Relaxed structures: Fm-3m Al(100) on P4/nmm BiOBr(001)

2 cells of Al(100) on 1 of BiOBr(001), with [010] along [100]; the film is strained by −1.3% and −1.3% in the plane and +1.6% along its normal. The learned potential PET-MAD placed the film on the substrate, for up to three pairs of terminations. DFT then relaxed up to 6 Å on each side of the interface, with the rest of the substrate held and the rest of the film rigid, and the same atoms of each slab alone.

The interface (Al12Bi6Br6O6), relaxed in r2SCAN+rVV10:
30
Lattice="3.9257 0 0 0 3.9257 0 0 0 50.4" pbc="T T F"
Br 1.959 0.004 7.645
Bi 3.92 1.962 9.238
O 3.923 0.003 10.48
O 1.96 1.964 10.48
Bi 1.96 0.003 11.725
Br 0 1.963 13.266
Br 1.963 0 15.819
Bi 0 1.963 17.367
O 0 0 18.616
O 1.963 1.963 18.616
Bi 1.963 0 19.864
Br 0 1.963 21.412
Br 1.963 0 23.965
Bi 0 1.963 25.471
O 0.001 0 26.709
O 1.963 1.963 26.709
Bi 1.964 0 27.941
Br 0.001 1.964 29.493
Al 3.924 1.945 32.872
Al 1.961 3.909 32.881
Al 1.961 1.946 34.898
Al 3.924 3.908 34.898
Al 3.924 1.946 36.921
Al 1.961 3.909 36.93
Al 1.961 1.946 38.994
Al 3.924 3.909 38.994
Al 3.924 1.945 41.029
Al 1.961 3.908 41.029
Al 1.962 1.944 43.078
Al 3.925 3.907 43.078

The strained slab of Fm-3m Al(100) alone (Al12), relaxed in r2SCAN+rVV10:
12
Lattice="3.9257 0 0 0 3.9257 0 0 0 24" pbc="T T F"
Al 0.002 1.944 6.899
Al 1.965 3.907 6.899
Al 1.965 1.944 8.928
Al 0.002 3.907 8.928
Al 0.001 1.944 10.95
Al 1.964 3.907 10.95
Al 1.964 1.944 13.017
Al 0.001 3.907 13.017
Al 0 1.944 15.053
Al 1.963 3.906 15.053
Al 1.965 1.942 17.101
Al 0.002 3.905 17.101
